Relaxed structures: Ti8Ru3Pd

One point defect at a time was put into Ti8Ru3Pd: Ti-on-Ru antisite (site 2 of 2); Pd vacancy. The perfect cell has 48 atoms. Its lattice was held, and the atoms relaxed.

Ti8Ru3Pd (P4/mmm), relaxed in r2SCAN:
{"group": "P4/mmm", "cell": {"a": 3.077, "c": 19.443}, "sites": [["Pd", "1b", 0, 0, 0.5], ["Ru", "1a", 0, 0, 0], ["Ru", "2h", 0.5, 0.5, 0.2469], ["Ti", "2g", 0, 0, 0.1698], ["Ti", "2g", 0, 0, 0.325], ["Ti", "2h", 0.5, 0.5, 0.0772], ["Ti", "2h", 0.5, 0.5, 0.4152]]}

A neutral Ti-on-Ru antisite (site 2 of 2) in Ti8Ru3Pd (P4/mmm), 48-atom cell, relaxed in r2SCAN:
{"group": "I4mm", "cell": {"a": 6.153, "c": 38.887}, "sites": [["Pd", "8c", 0.2498, 0.2498, 0.5005], ["Ru", "2a", 0, 0, 0.1266], ["Ru", "2a", 0, 0, 0.6265], ["Ru", "2a", 0, 0, 0.875], ["Ru", "4b", 0, 0.5, 0.1266], ["Ru", "4b", 0, 0.5, 0.3743], ["Ru", "8c", 0.2497, 0.2497, 0.2498], ["Ti", "2a", 0, 0, 0.0426], ["Ti", "2a", 0, 0, 0.2114], ["Ti", "2a", 0, 0, 0.2902], ["Ti", "2a", 0, 0, 0.3663], ["Ti", "2a", 0, 0, 0.4582], ["Ti", "2a", 0, 0, 0.5427], ["Ti", "2a", 0, 0, 0.711], ["Ti", "2a", 0, 0, 0.788], ["Ti", "2a", 0, 0, 0.9581], ["Ti", "4b", 0, 0.5, 0.0426], ["Ti", "4b", 0, 0.5, 0.2111], ["Ti", "4b", 0, 0.5, 0.2878], ["Ti", "4b", 0, 0.5, 0.4581], ["Ti", "8c", 0.2401, 0.2401, 0.8347], ["Ti", "8c", 0.2489, 0.2489, 0.9131], ["Ti", "8c", 0.25, 0.25, 0.0875], ["Ti", "8c", 0.25, 0.25, 0.665]]}

A neutral Ti-on-Ru antisite (site 2 of 2) in Ti8Ru3Pd (P4/mmm), 48-atom cell, relaxed in PBEsol:
{"group": "I4mm", "cell": {"a": 6.107, "c": 38.468}, "sites": [["Pd", "8c", 0.2497, 0.2497, 0.5005], ["Ru", "2a", 0, 0, 0.1264], ["Ru", "2a", 0, 0, 0.6264], ["Ru", "2a", 0, 0, 0.875], ["Ru", "4b", 0, 0.5, 0.1264], ["Ru", "4b", 0, 0.5, 0.3743], ["Ru", "8c", 0.2497, 0.2497, 0.2497], ["Ti", "2a", 0, 0, 0.0426], ["Ti", "2a", 0, 0, 0.2111], ["Ti", "2a", 0, 0, 0.2902], ["Ti", "2a", 0, 0, 0.3672], ["Ti", "2a", 0, 0, 0.458], ["Ti", "2a", 0, 0, 0.5427], ["Ti", "2a", 0, 0, 0.7108], ["Ti", "2a", 0, 0, 0.7883], ["Ti", "2a", 0, 0, 0.958], ["Ti", "4b", 0, 0.5, 0.0426], ["Ti", "4b", 0, 0.5, 0.2109], ["Ti", "4b", 0, 0.5, 0.2881], ["Ti", "4b", 0, 0.5, 0.458], ["Ti", "8c", 0.2412, 0.2412, 0.8346], ["Ti", "8c", 0.2488, 0.2488, 0.9133], ["Ti", "8c", 0.25, 0.25, 0.0873], ["Ti", "8c", 0.25, 0.25, 0.6653]]}

A neutral Pd vacancy in Ti8Ru3Pd (P4/mmm), 48-atom cell, relaxed in r2SCAN:
{"group": "I4/mmm", "cell": {"a": 6.153, "c": 38.887}, "sites": [["Pd", "2b", 0, 0, 0.5], ["Pd", "4c", 0, 0.5, 0], ["Ru", "4d", 0, 0.5, 0.25], ["Ru", "4e", 0, 0, 0.25], ["Ru", "16m", 0.2493, 0.2493, 0.3738], ["Ti", "4e", 0, 0, 0.0886], ["Ti", "4e", 0, 0, 0.1651], ["Ti", "4e", 0, 0, 0.3355], ["Ti", "4e", 0, 0, 0.4139], ["Ti", "8g", 0, 0.5, 0.0869], ["Ti", "8g", 0, 0.5, 0.1648], ["Ti", "16m", 0.2439, 0.2439, 0.0414], ["Ti", "16m", 0.2499, 0.2499, 0.2887]]}

A neutral Pd vacancy in Ti8Ru3Pd (P4/mmm), 48-atom cell, relaxed in PBEsol:
{"group": "I4/mmm", "cell": {"a": 6.107, "c": 38.468}, "sites": [["Pd", "2b", 0, 0, 0.5], ["Pd", "4c", 0, 0.5, 0], ["Ru", "4d", 0, 0.5, 0.25], ["Ru", "4e", 0, 0, 0.25], ["Ru", "16m", 0.2491, 0.2491, 0.3739], ["Ti", "4e", 0, 0, 0.0884], ["Ti", "4e", 0, 0, 0.1653], ["Ti", "4e", 0, 0, 0.3353], ["Ti", "4e", 0, 0, 0.4144], ["Ti", "8g", 0, 0.5, 0.0865], ["Ti", "8g", 0, 0.5, 0.165], ["Ti", "16m", 0.2427, 0.2427, 0.0412], ["Ti", "16m", 0.2499, 0.2499, 0.2889]]}
